Relaxed point defects in ZnMg3Se4 (Pmn21)

Each is one defect in a periodic cell, named by the atoms that it adds and removes. Nearby atoms may have rearranged, and its site needn't be the most stable one. Unless it was free, the lattice is the bulk crystal's, which may come from another functional.

Mg in place of one Se atom (Mg19Se23Zn6, charge +4), relaxed in r2SCAN+rVV10:
48
Lattice="0 7.189 -6.7378 8.3046 0 -6.7378 -8.3046 -7.189 -6.7378" pbc="T T T"
Mg 0.009 -1.668 -16.687
Mg 2.666 2.635 -16.539
Se -4.413 -1.037 -14.397
Se -1.983 -4.724 -14.171
Se -0.001 -1.219 -14.188
Se -1.977 2.293 -14.221
Se 2.04 2.256 -14.175
Mg -2.388 -2.174 -13.665
Mg 2.374 -2.157 -13.643
Mg 4.234 1.143 -13.383
Zn 0.013 1.16 -13.354
Mg -4.203 1.277 -13.419
Mg 6.143 4.798 -13.432
Mg 0.01 -3.563 -12.68
Se 1.967 -2.506 -11.071
Se -1.973 -2.44 -11.063
Se -4.137 -6.115 -10.95
Se -6.094 -2.348 -10.91
Se -4.056 1.077 -10.902
Se 0.043 1.154 -10.944
Se 4.101 1.042 -10.833
Se 2.103 4.736 -10.811
Se 6.09 4.866 -10.849
Mg -6.182 -4.811 -10.222
Zn -4.088 -1.2 -10.133
Mg 6.093 2.422 -10.122
Zn 4.031 5.991 -10.072
Zn 4.235 -1.207 -10.027
Mg -1.979 2.277 -9.955
Mg 2.069 2.33 -9.969
Mg -2.535 -4.577 -9.873
Mg 0.036 -1.161 -9.949
Se -3.85 -1.188 -7.728
Se 4.057 -1.31 -7.628
Se -6.356 -4.682 -7.515
Se -0.101 6.047 -7.489
Se 0.055 -1.159 -7.411
Se 2.02 2.341 -7.402
Se -1.964 2.355 -7.39
Mg 4.144 1.093 -6.771
Zn 0.021 1.154 -6.663
Mg 1.972 4.792 -6.746
Mg -1.951 -2.479 -6.621
Mg 2.052 -2.49 -6.596
Se -2.225 -2.519 -4.103
Se -0.055 1.16 -4.018
Mg -0.073 -1.377 -3.328
Zn -0.018 1.136 -1.373

Mg in place of one Se atom (Mg19Se23Zn6, charge -2), relaxed in r2SCAN+rVV10:
48
Lattice="0 7.189 -6.7378 8.3046 0 -6.7378 -8.3046 -7.189 -6.7378" pbc="T T T"
Se 0.124 1.23 -17.765
Mg 0.075 -1.114 -16.805
Mg 2.184 2.565 -16.487
Se -4.124 -1.255 -14.332
Se 0.082 -0.954 -14.237
Mg 3.902 1.464 -13.761
Mg 2.164 -2.303 -13.574
Zn -0.037 -5.988 -13.463
Mg -1.959 -2.338 -13.482
Mg 6.258 4.826 -13.48
Mg -4.366 1.122 -13.401
Mg 2.153 4.095 -13.425
Mg 0.107 1.505 -13.079
Se 2.319 -2.353 -11.049
Se 4.172 1.111 -11.001
Se -4.052 -6.096 -10.886
Se -6.122 -2.37 -10.876
Se -2.109 -2.39 -10.934
Se -4.187 1.138 -10.859
Se 2.247 4.727 -10.861
Se 6.269 4.838 -10.881
Se -0.017 0.956 -10.606
Mg -6.135 -4.823 -10.115
Zn -4.07 -1.181 -10.08
Zn 4.232 -1.183 -10.082
Mg 2.092 2.28 -10.063
Mg 6.215 2.369 -10.14
Zn 4.213 5.951 -10.061
Mg -1.945 -4.794 -10.041
Mg -2.073 2.313 -9.979
Mg 0.147 -1.566 -9.889
Zn 0.181 -3.85 -8.146
Se -6.363 -4.776 -7.57
Se 4.1 -1.32 -7.609
Se -4.032 -1.1 -7.635
Se 6.257 2.378 -7.55
Se 0.051 6.06 -7.566
Se -2.319 -4.861 -7.486
Se 2.084 2.334 -7.474
Se -1.942 2.375 -7.42
Se 0.163 -1.181 -7.321
Mg -2.017 -2.412 -6.659
Mg 4.176 1.071 -6.714
Zn 0.052 1.186 -6.681
Mg 2.096 4.766 -6.707
Se 0.052 1.211 -4.203
Se -2.047 -2.434 -4.093
Mg 0.108 -1.231 -3.427

Mg in place of one Se atom (Mg19Se23Zn6, charge -4), relaxed in r2SCAN+rVV10:
48
Lattice="0 7.189 -6.7378 8.3046 0 -6.7378 -8.3046 -7.189 -6.7378" pbc="T T T"
Se 0.039 1.242 -17.727
Mg -0.016 -1.155 -16.828
Mg 2.114 2.428 -16.681
Se -2.078 2.106 -14.373
Se -0.084 -1.153 -14.28
Se -4.24 -1.143 -14.346
Se 2.147 2.296 -14.188
Zn -0.009 -6.041 -13.484
Mg -2.182 -2.367 -13.493
Zn 0.092 1.268 -13.526
Mg 6.155 5.011 -13.436
Mg 1.922 -2.371 -13.316
Mg -4.17 1.17 -13.319
Se 4.321 1 -11.055
Se 0.025 1.196 -11.069
Se -2.184 -2.363 -10.961
Se -6.217 -2.327 -10.976
Se 2.141 4.84 -10.97
Se -4.189 -6.005 -10.932
Se 1.986 -2.343 -10.791
Se -4.118 1.094 -10.775
Se 6.118 4.906 -10.831
Mg 2.208 2.365 -10.407
Mg -2.079 -4.777 -10.162
Mg 6.213 2.414 -10.081
Zn 4.03 6.03 -10.084
Mg -6.173 -4.693 -9.959
Zn -4.181 -1.257 -10.03
Zn 4.112 -1.246 -10.026
Mg -1.977 2.312 -9.91
Mg -0.136 -1.097 -9.711
Se 2.259 2.602 -7.791
Se -0.102 6.141 -7.66
Se -4.331 -1.448 -7.636
Se 4.005 -1.192 -7.583
Se 6.266 2.382 -7.492
Se -6.273 -4.807 -7.401
Se -1.922 2.646 -7.424
Zn -0.399 -0.968 -7.282
Mg 1.653 -2.351 -6.917
Mg -2.072 -2.665 -6.809
Mg 4.078 1.192 -6.782
Mg 0.281 1.313 -6.787
Mg 1.924 4.914 -6.832
Mg -2.638 0.294 -6.646
Mg -0.175 -1.127 -4.753
Se -2.337 -2.562 -4.134
Se 0.082 1.435 -4.101

Mg in place of one Se atom (Mg19Se23Zn6, charge +1, atomic moments summing to 0.3 μB), relaxed in r2SCAN+rVV10:
48
Lattice="0 7.189 -6.7378 8.3046 0 -6.7378 -8.3046 -7.189 -6.7378" pbc="T T T"
Mg 0.023 -1.025 -16.896
Mg 1.694 2.44 -16.755
Se -4.124 -1.259 -14.322
Se -0.001 -1.039 -14.295
Se 1.978 2.355 -14.19
Mg -1.998 -2.339 -13.408
Mg 2.013 -2.33 -13.421
Mg -4.133 1.106 -13.364
Mg 4.1 1.132 -13.427
Mg 6.209 4.8 -13.413
Zn -0.024 1.235 -13.311
Mg 0.011 -6.083 -12.304
Se -2.159 -2.31 -10.851
Se 2.098 -2.326 -10.858
Se -0.069 1.273 -10.862
Se 2.228 4.823 -10.858
Se 6.215 4.828 -10.851
Se -3.882 -6.029 -10.828
Se -6.186 -2.385 -10.846
Se 4.136 1.113 -10.848
Se -4.399 1.163 -10.808
Mg -5.967 -4.775 -10.068
Zn -4.194 -1.166 -10.063
Zn 4.119 -1.209 -10.054
Mg 6.157 2.426 -10.092
Mg -1.682 -4.731 -10.009
Mg -0.023 -1.146 -10.038
Mg -2.245 2.358 -10.041
Mg 2.075 2.391 -10.029
Zn 4.224 6.028 -10.038
Se -4.18 -1.25 -7.599
Se 4.154 -1.23 -7.597
Se 0.012 6.033 -7.573
Se -6.334 -4.876 -7.411
Se -2.038 -4.848 -7.445
Se -0.013 -1.15 -7.433
Se 6.392 2.313 -7.415
Se -2.048 2.351 -7.446
Se 2.053 2.351 -7.433
Zn -0.007 1.192 -6.875
Mg -2.123 -2.416 -6.681
Mg 2.089 -2.412 -6.681
Mg 2.107 4.802 -6.662
Mg 4.178 1.116 -6.645
Se -2.194 -2.397 -4.122
Se 0.085 1.217 -4.103
Mg 0.01 -1.345 -3.468
Zn 0.041 1.157 -1.657

Mg in place of one Se atom (Mg19Se23Zn6, charge -1, atomic moments summing to 0.3 μB), relaxed in r2SCAN+rVV10:
48
Lattice="0 7.189 -6.7378 8.3046 0 -6.7378 -8.3046 -7.189 -6.7378" pbc="T T T"
Se 0.083 1.189 -17.767
Mg 0.06 -1.163 -16.815
Mg 2.091 2.499 -16.627
Se -4.117 -1.244 -14.33
Se 0.072 -1.013 -14.247
Mg 3.922 1.401 -13.601
Zn 0.003 -6.015 -13.475
Mg -1.983 -2.366 -13.467
Mg 2.135 -2.349 -13.531
Mg 6.267 4.788 -13.461
Mg -4.269 1.133 -13.386
Mg 2.167 4.199 -13.444
Mg 0.234 1.437 -13.258
Se 2.284 -2.346 -10.994
Se -4.063 -6.105 -10.868
Se -6.118 -2.378 -10.869
Se -2.119 -2.36 -10.906
Se 4.185 1.096 -10.938
Se 2.227 4.737 -10.868
Se 6.245 4.81 -10.872
Se -4.184 1.16 -10.829
Se 0.023 1.085 -10.742
Mg -6.14 -4.825 -10.099
Mg -1.977 -4.796 -10.065
Zn -4.105 -1.172 -10.066
Zn 4.234 -1.205 -10.058
Mg 6.234 2.359 -10.1
Zn 4.206 5.942 -10.057
Mg 0.112 -1.384 -9.978
Mg -2.058 2.339 -9.994
Mg 2.133 2.313 -10.018
Zn 0.164 -3.76 -8.322
Se 4.108 -1.351 -7.596
Se -4.101 -1.105 -7.617
Se -6.306 -4.808 -7.543
Se -2.176 -4.819 -7.454
Se 6.279 2.347 -7.517
Se 0.048 6.034 -7.548
Se 0.126 -1.193 -7.372
Se -1.977 2.336 -7.432
Se 2.076 2.319 -7.449
Mg 4.178 1.054 -6.698
Zn 0.038 1.182 -6.655
Mg 2.106 4.765 -6.698
Mg -2.085 -2.337 -6.648
Se 0.054 1.203 -4.195
Se -2.055 -2.413 -4.093
Mg 0.1 -1.223 -3.392

Mg in place of one Se atom (Mg19Se23Zn6, charge -3, atomic moments summing to 0.4 μB), relaxed in r2SCAN+rVV10:
48
Lattice="0 7.189 -6.7378 8.3046 0 -6.7378 -8.3046 -7.189 -6.7378" pbc="T T T"
Se 0.039 1.242 -17.736
Mg 0.004 -1.156 -16.852
Mg 2.119 2.399 -16.698
Se -4.206 -1.196 -14.373
Se -0.017 -1.19 -14.298
Se -2.052 2.115 -14.349
Se 2.155 2.227 -14.195
Zn -0.016 -6.044 -13.482
Mg -2.121 -2.361 -13.462
Zn 0.096 1.198 -13.542
Mg 6.109 5.025 -13.467
Mg -4.18 1.133 -13.386
Mg 2.014 -2.386 -13.348
Se 0.025 1.232 -11.068
Se -6.176 -2.325 -10.979
Se 4.298 1.03 -10.995
Se 2.128 4.892 -10.996
Se -4.158 -5.985 -10.928
Se -2.09 -2.322 -10.916
Se 6.137 4.897 -10.868
Se 2.038 -2.357 -10.811
Se -4.132 1.081 -10.835
Mg 2.188 2.424 -10.393
Mg -2.053 -4.751 -10.143
Zn -4.133 -1.258 -10.057
Mg 6.229 2.428 -10.068
Zn 4.076 6.042 -10.113
Mg -6.177 -4.709 -10.002
Zn 4.078 -1.206 -9.963
Mg -2.03 2.289 -9.954
Mg 0.004 -1.05 -9.74
Se 2.177 2.579 -7.781
Se -0.121 6.135 -7.682
Se -4.187 -1.489 -7.638
Se 3.917 -1.165 -7.54
Se 6.265 2.388 -7.492
Se -2.126 2.634 -7.466
Se -6.279 -4.822 -7.446
Zn -0.411 -0.968 -7.259
Mg 1.624 -2.485 -6.913
Mg 0.084 1.435 -6.891
Mg 4.065 1.232 -6.774
Mg 1.924 4.923 -6.839
Mg -2.039 -2.731 -6.628
Mg -2.724 0.326 -6.515
Mg -0.206 -1.126 -4.627
Se 0.07 1.446 -4.212
Se -2.34 -2.527 -4.041

Zn in place of one Se atom (Mg18Se23Zn7, charge +2), relaxed in r2SCAN+rVV10:
48
Lattice="0 7.189 -6.7378 8.3046 0 -6.7378 -8.3046 -7.189 -6.7378" pbc="T T T"
Mg 0.013 -1.238 -16.805
Mg 2.144 2.407 -16.806
Se -4.126 -1.232 -14.363
Se 0.01 -1.057 -14.29
Se 1.992 2.348 -14.269
Mg -2.025 -2.332 -13.452
Mg 2.053 -2.325 -13.458
Mg -4.095 1.137 -13.463
Mg 6.178 4.81 -13.452
Mg 4.115 1.146 -13.426
Zn 0.006 1.224 -13.372
Zn 0.003 -6.121 -12.068
Se -4.076 -6.086 -10.919
Se -2.079 -2.377 -10.887
Se 2.076 -2.388 -10.896
Se -6.136 -2.294 -10.882
Se -4.171 1.082 -10.893
Se 4.103 1.09 -10.854
Se -0.03 1.228 -10.934
Se 6.176 4.876 -10.888
Se 2.137 4.801 -10.833
Mg -2.094 -4.766 -10.063
Mg -6.066 -4.72 -10.101
Zn 4.113 -1.24 -10.065
Mg 6.101 2.448 -10.092
Zn 4.134 5.986 -10.064
Zn -4.087 -1.213 -10.027
Mg 0.006 -1.145 -10.009
Mg -2.118 2.36 -10.009
Mg 2.052 2.366 -10.016
Se 4.109 -1.252 -7.619
Se -4.131 -1.239 -7.591
Se -6.259 -4.808 -7.472
Se -1.98 -4.829 -7.527
Se 6.306 2.373 -7.454
Se -0.009 -1.122 -7.428
Se -2.032 2.359 -7.424
Se 1.994 2.373 -7.43
Se 0.001 6.152 -7.376
Mg 4.127 1.122 -6.751
Mg -2.077 -2.407 -6.652
Mg 2.052 -2.418 -6.667
Zn -0.022 1.192 -6.734
Mg 2.12 4.819 -6.705
Se -2.164 -2.398 -4.085
Se 0.023 1.243 -4.025
Mg -0.015 -1.276 -3.327
Zn 0.026 1.268 -1.47

Zn in place of one Se atom (Mg18Se23Zn7, charge +4), relaxed in r2SCAN+rVV10:
48
Lattice="0 7.189 -6.7378 8.3046 0 -6.7378 -8.3046 -7.189 -6.7378" pbc="T T T"
Se -0.083 1.227 -17.833
Mg 2.009 2.383 -16.956
Mg -0.082 -1.08 -16.793
Se -4.264 -1.235 -14.523
Se 1.979 2.315 -14.385
Se -0.082 -1.143 -14.176
Mg 2.078 -2.461 -13.678
Mg -2.2 -2.493 -13.572
Mg 6.221 4.776 -13.624
Zn -0.101 -5.982 -13.509
Mg -4.099 1.147 -13.494
Mg 4.059 1.083 -13.493
Zn -0.018 1.289 -13.467
Mg 2.39 4.527 -13.355
Mg -0.024 -1.209 -11.282
Se 2.175 -2.424 -11.105
Se -2.241 -2.394 -11.025
Se -6.25 -2.153 -10.975
Se -4.185 1.179 -10.978
Se -0.021 1.278 -11.031
Se 6.28 4.721 -11.039
Se -4.282 -6.149 -10.878
Se 4.09 1.14 -10.948
Se 2.013 4.867 -10.867
Mg -6.234 -4.518 -10.303
Zn 4.333 5.809 -10.271
Mg -2.149 -4.799 -10.211
Zn 4.041 -1.157 -10.171
Zn -4.133 -1.112 -10.225
Mg -2.113 2.326 -10.104
Mg 6.184 2.296 -10.125
Mg 2.04 2.355 -10.071
Se -4.174 -1.235 -7.785
Se 0.022 6.069 -7.757
Se -6.307 -4.974 -7.718
Se -2.02 -4.876 -7.657
Se 4.109 -1.255 -7.713
Se 6.194 2.286 -7.587
Se -2.08 2.289 -7.535
Se 2.003 2.308 -7.505
Mg -2.486 -2.65 -6.665
Mg 4.114 1.079 -6.722
Mg 2.017 4.744 -6.744
Zn -0.049 1.674 -6.522
Se -2.224 -2.394 -4.183
Se 0.047 1.09 -4.191
Zn -0.244 -1.32 -3.505
Mg 2.075 -0.049 -2.423

Zn in place of one Se atom (Mg18Se23Zn7, charge -2), relaxed in r2SCAN+rVV10:
48
Lattice="0 7.189 -6.7378 8.3046 0 -6.7378 -8.3046 -7.189 -6.7378" pbc="T T T"
Se 0.045 1.224 -17.755
Mg 2.144 2.384 -16.86
Mg 0.032 -1.158 -16.829
Se -2.008 2.135 -14.353
Se -4.169 -1.257 -14.329
Se 0.096 -1.27 -14.265
Se 2.107 2.106 -14.309
Zn -0.025 -6.04 -13.505
Mg -2.065 -2.423 -13.467
Mg 2.292 -2.381 -13.46
Zn 0.033 1.071 -13.498
Mg 6.107 4.99 -13.465
Mg -4.125 1.097 -13.395
Mg 4.28 1.064 -13.381
Se 0.006 1.242 -11.059
Se -4.177 -6.014 -10.885
Se -2.065 -2.362 -10.932
Se 2.149 -2.379 -10.922
Se 2.16 4.845 -10.893
Se 6.153 4.92 -10.858
Se -6.085 -2.269 -10.85
Se -4.048 1.124 -10.834
Se 4.118 1.115 -10.805
Mg -2.049 -4.791 -10.166
Zn 4.116 6.042 -10.055
Mg -6.16 -4.687 -9.984
Zn -4.016 -1.197 -10.008
Mg 2.025 2.437 -10.039
Mg 6.13 2.486 -10.005
Mg 0.058 -1.15 -9.945
Zn 4.088 -1.227 -9.94
Mg -1.993 2.392 -9.93
Se -3.795 -1.335 -7.557
Se -0.091 6.111 -7.637
Se 3.816 -1.257 -7.508
Se 1.945 2.503 -7.485
Se -6.218 -4.836 -7.431
Zn -0.081 -0.92 -7.416
Se 6.183 2.321 -7.445
Se -2.097 2.534 -7.392
Mg 1.663 -2.7 -6.711
Mg 3.962 1.175 -6.72
Mg 1.943 4.913 -6.713
Zn -0.092 1.253 -6.562
Mg -1.675 -2.758 -6.541
Mg -0.06 -1.004 -4.531
Se -2.221 -2.396 -4.016
Se -0.004 1.523 -4.036

Zn in place of one Se atom (Mg18Se23Zn7, charge -4), relaxed in r2SCAN+rVV10:
48
Lattice="0 7.189 -6.7378 8.3046 0 -6.7378 -8.3046 -7.189 -6.7378" pbc="T T T"
Se 0.04 1.246 -17.774
Mg 0.06 -1.115 -16.824
Mg 2.092 2.48 -16.54
Se -0.06 -1.306 -14.315
Se -4.145 -1.237 -14.297
Se -2.239 2.203 -14.25
Zn 1.825 2.397 -14.138
Mg 2.165 -2.255 -13.559
Mg 3.957 1.216 -13.637
Zn -0.089 -5.969 -13.455
Zn 0.027 1.171 -13.457
Mg 6.165 4.85 -13.46
Mg -2.072 -2.45 -13.401
Mg -4.329 1.152 -13.403
Mg 1.939 2.338 -11.58
Se 2.243 -2.354 -11.022
Se -4.133 -6.022 -10.921
Se -6.106 -2.333 -10.901
Se -4.204 1.102 -10.876
Se 4.212 1.103 -10.936
Se 6.195 4.9 -10.885
Se -2.047 -2.434 -10.843
Se -0.17 1.016 -10.836
Se 2.175 4.924 -10.844
Mg -6.201 -4.771 -10.09
Zn 4.22 -1.171 -10.139
Mg 6.168 2.432 -10.123
Mg -2.019 -4.853 -10.015
Zn -4.036 -1.185 -10.011
Mg -2.112 2.327 -9.995
Zn 4.136 6.034 -10.03
Mg 0.151 -1.312 -9.934
Se 4.172 -1.123 -7.665
Se -3.888 -1.335 -7.593
Se 1.997 2.428 -7.642
Se -6.377 -4.783 -7.541
Se 6.199 2.349 -7.544
Se -0.018 6.084 -7.535
Se 0.08 -0.975 -7.404
Se -2.049 2.434 -7.444
Mg 2.114 -2.456 -6.786
Mg 4.018 1.23 -6.773
Mg 2.05 4.756 -6.761
Mg -1.732 -2.627 -6.724
Zn 0.025 1.367 -6.748
Se 0 1.299 -4.222
Se -2.053 -2.434 -4.146
Mg 0.038 -1.143 -3.393

Zn in place of one Se atom (Mg18Se23Zn7, charge +3, atomic moments summing to 0.4 μB), relaxed in r2SCAN+rVV10:
48
Lattice="0 7.189 -6.7378 8.3046 0 -6.7378 -8.3046 -7.189 -6.7378" pbc="T T T"
Se -0.087 1.22 -17.825
Mg 2.011 2.379 -16.954
Mg -0.074 -1.112 -16.826
Se -4.342 -1.243 -14.49
Se 1.983 2.328 -14.381
Se -0.091 -1.149 -14.19
Mg 2.076 -2.466 -13.682
Mg -2.241 -2.469 -13.593
Mg 6.292 4.673 -13.58
Zn -0.092 -5.99 -13.511
Mg -4.133 1.143 -13.522
Mg 4.09 1.1 -13.504
Zn -0.028 1.285 -13.499
Mg 2.423 4.556 -13.363
Mg -0.021 -1.196 -11.295
Se 2.169 -2.422 -11.099
Se -0.008 1.29 -11.068
Se -2.23 -2.384 -11.036
Se 4.137 1.111 -10.962
Se -4.189 1.178 -11.003
Se 6.242 4.716 -10.992
Se -4.313 -6.135 -10.881
Se -6.206 -2.143 -10.941
Se 2.019 4.839 -10.88
Mg -6.35 -4.539 -10.382
Mg -2.175 -4.803 -10.237
Zn -4.123 -1.106 -10.208
Zn 4.297 5.819 -10.237
Zn 4.057 -1.174 -10.15
Mg -2.112 2.299 -10.098
Mg 2.087 2.334 -10.101
Mg 6.241 2.266 -10.123
Se -4.171 -1.234 -7.768
Se -6.321 -4.954 -7.739
Se -2.038 -4.877 -7.678
Se 4.196 -1.279 -7.697
Se 0.014 6.06 -7.733
Se -2.077 2.23 -7.571
Se 2.076 2.259 -7.583
Se 6.211 2.3 -7.575
Mg -2.465 -2.644 -6.667
Mg 4.13 1.07 -6.732
Mg 1.926 4.645 -6.706
Zn 0 2.294 -6.305
Se -2.239 -2.443 -4.187
Se 0.035 0.991 -4.197
Zn -0.258 -1.373 -3.495
Mg 2.003 -0.055 -2.434

Zn in place of one Se atom (Mg18Se23Zn7, charge -1, atomic moments summing to 0.3 μB), relaxed in r2SCAN+rVV10:
48
Lattice="0 7.189 -6.7378 8.3046 0 -6.7378 -8.3046 -7.189 -6.7378" pbc="T T T"
Se 0.026 1.232 -17.747
Mg 0.012 -1.148 -16.814
Mg 2.13 2.367 -16.833
Se 0.081 -1.262 -14.25
Se -4.16 -1.226 -14.35
Se 2.098 2.103 -14.285
Se -2.003 2.17 -14.311
Zn -0.032 -5.956 -13.477
Mg -2.076 -2.427 -13.478
Mg 2.284 -2.391 -13.51
Zn 0.023 1.069 -13.481
Mg -4.145 1.129 -13.42
Mg 4.285 1.068 -13.397
Mg 6.03 4.995 -13.447
Se 2.197 -2.409 -10.953
Se 0.011 1.25 -11.032
Se -4.176 -6.035 -10.899
Se -2.079 -2.378 -10.927
Se -4.081 1.114 -10.859
Se 2.112 4.841 -10.898
Se 6.149 4.895 -10.865
Se -6.109 -2.286 -10.828
Se 4.141 1.11 -10.826
Mg -2.071 -4.804 -10.126
Mg -6.224 -4.746 -10.066
Mg 0.085 -1.182 -10.143
Mg 6.199 2.438 -10.067
Zn 4.104 6.021 -10.074
Zn -4.029 -1.194 -10.009
Zn 4.122 -1.22 -9.983
Mg -2.036 2.389 -9.975
Mg 2.068 2.424 -10.047
Se -3.797 -1.325 -7.565
Se -6.252 -4.843 -7.499
Se 3.789 -1.231 -7.55
Zn -0.034 -0.892 -7.512
Se 6.198 2.321 -7.496
Se 1.985 2.563 -7.502
Se -0.096 6.121 -7.548
Se -2.132 2.583 -7.442
Zn -0.086 1.31 -6.796
Mg 1.679 -2.7 -6.713
Mg 3.975 1.191 -6.731
Mg 2.009 4.936 -6.67
Mg -1.668 -2.688 -6.577
Se -0.01 1.358 -4.216
Se -2.151 -2.375 -4.047
Mg -0.014 -1.081 -3.437

Zn in place of one Se atom (Mg18Se23Zn7, charge -3, atomic moments summing to 0.3 μB), loosely relaxed in r2SCAN+rVV10:
48
Lattice="0 7.189 -6.7378 8.3046 0 -6.7378 -8.3046 -7.189 -6.7378" pbc="T T T"
Se 0.029 1.245 -17.767
Mg 0.04 -1.128 -16.835
Mg 2.13 2.403 -16.596
Se -4.137 -1.241 -14.303
Se -0.062 -1.239 -14.302
Zn 1.839 2.389 -14.144
Mg 4.07 1.379 -13.6
Zn -0.067 -5.972 -13.453
Mg 2.104 -2.31 -13.527
Mg -4.265 1.166 -13.458
Mg 6.204 4.815 -13.473
Mg -2.062 -2.437 -13.401
Zn 0.011 1.186 -13.423
Mg 1.941 2.365 -11.494
Se 2.201 -2.384 -10.979
Se 4.183 1.102 -10.959
Se -4.135 -6.046 -10.902
Se -6.137 -2.354 -10.917
Se -4.181 1.086 -10.927
Se 6.182 4.873 -10.897
Se -2.078 -2.424 -10.835
Se -0.165 1.035 -10.835
Se 2.149 4.924 -10.789
Mg -6.22 -4.79 -10.111
Zn -4.088 -1.2 -10.052
Zn 4.176 -1.175 -10.144
Mg 6.16 2.417 -10.126
Mg -2.038 -4.849 -10.021
Mg 0.109 -1.289 -9.952
Mg -2.127 2.343 -10.036
Zn 4.155 6.012 -10.024
Se 4.223 -1.115 -7.674
Se -6.352 -4.795 -7.555
Se -4.053 -1.189 -7.614
Se 2.023 2.375 -7.649
Se -2.183 -4.864 -7.497
Se -1.947 2.391 -7.488
Se 6.233 2.36 -7.549
Se -0.002 6.082 -7.52
Se 0.111 -1.148 -7.401
Zn 0.1 1.222 -6.76
Mg 4.064 1.235 -6.753
Mg 2.053 4.724 -6.778
Mg 2.285 -2.466 -6.68
Mg -1.985 -2.444 -6.723
Se -0.019 1.271 -4.248
Se -2.095 -2.406 -4.142
Mg 0.003 -1.134 -3.363

One interstitial Mg atom (Mg37Se48Zn12, charge +2), relaxed in r2SCAN+rVV10:
97
Lattice="8.3046 7.189 -6.7378 -8.3046 7.189 -6.7378 0 14.3781 6.7378" pbc="T T T"
Se 2.119 12.262 -11.019
Se -0.01 15.67 -11.04
Se -2.147 12.014 -10.944
Mg -0.071 13.302 -10.137
Mg 0.006 20.397 -10.092
Se 2.05 9.482 -7.69
Se -4.16 13.14 -7.655
Se 4.161 13.142 -7.688
Se -6.274 9.569 -7.569
Se -2.02 9.584 -7.57
Se 6.315 9.601 -7.565
Se -0.001 13.254 -7.577
Se -2.015 16.696 -7.567
Se 2.022 16.756 -7.518
Se -0.019 20.452 -7.497
Mg -4.157 8.383 -6.759
Mg 2.073 12.016 -6.794
Mg -4.164 15.532 -6.757
Mg 4.16 15.539 -6.772
Mg -2.12 19.133 -6.839
Mg 2.072 19.194 -6.757
Zn -0.061 8.444 -6.727
Mg 4.249 8.425 -6.693
Mg -6.243 11.995 -6.727
Mg -2.075 12.018 -6.731
Mg 6.253 12.029 -6.729
Zn 0.009 15.575 -6.734
Zn 0.035 22.776 -6.741
Se 0.02 8.417 -4.316
Se 0.016 15.633 -4.284
Se -2.322 19.076 -4.274
Se 2.117 4.829 -4.178
Se -2.132 4.854 -4.238
Se 4.146 8.301 -4.173
Se -4.13 8.375 -4.198
Se -6.181 12.009 -4.158
Se -2.126 12.042 -4.169
Se 2.141 11.994 -4.242
Se 6.17 12.04 -4.168
Se -4.182 15.463 -4.182
Se 4.149 15.517 -4.199
Se -4.125 22.689 -4.204
Se 0.113 22.751 -4.201
Se 2.117 19.306 -4.12
Se 4.083 22.685 -4.128
Mg -0.273 20.259 -3.607
Mg 2.102 24.293 -3.562
Zn 4.366 20.269 -3.49
Mg -0.008 6.036 -3.374
Zn 4.135 5.978 -3.361
Zn -4.098 6.082 -3.394
Mg -6.22 9.587 -3.353
Mg -2.054 9.608 -3.392
Mg 2.088 9.587 -3.363
Mg 6.207 9.604 -3.384
Zn -4.17 13.161 -3.363
Mg 0.028 13.225 -3.42
Zn 4.138 13.187 -3.406
Mg -2.112 16.68 -3.368
Mg 6.242 16.696 -3.351
Mg -6.219 16.761 -3.362
Mg 2.094 16.776 -3.375
Zn -4.227 20.383 -3.398
Mg -2.064 23.961 -3.389
Mg 2.097 21.568 -2.368
Se 4.122 13.15 -0.956
Se -4.125 20.379 -0.953
Se 4.088 20.394 -0.972
Se 0.069 20.488 -0.968
Se -4.147 13.157 -0.889
Se 0.008 6.083 -0.818
Se -2.008 9.528 -0.831
Se 2.014 9.556 -0.807
Se 0.011 13.273 -0.85
Se -2.018 16.747 -0.799
Se 2.025 16.723 -0.82
Se 6.302 16.745 -0.775
Se -6.275 16.78 -0.771
Mg -2.04 11.968 -0.098
Mg -2.075 19.185 -0.059
Mg -6.248 19.258 -0.104
Zn 0.029 1.238 -0.012
Zn 0.005 8.39 0.011
Mg 2.056 11.989 -0.015
Mg -4.155 15.545 -0.028
Mg 4.16 15.517 -0.031
Zn -0.002 15.566 -0.001
Mg 2.05 19.098 0.039
Mg 6.25 19.182 -0.018
Se -0.02 15.633 2.444
Se 0.018 8.399 2.47
Se -2.037 11.932 2.494
Se 2.095 12.004 2.558
Mg 0.014 13.25 3.331
Mg 2.096 16.763 3.346
Mg -2.078 16.815 3.36
Se -0.048 13.306 5.886
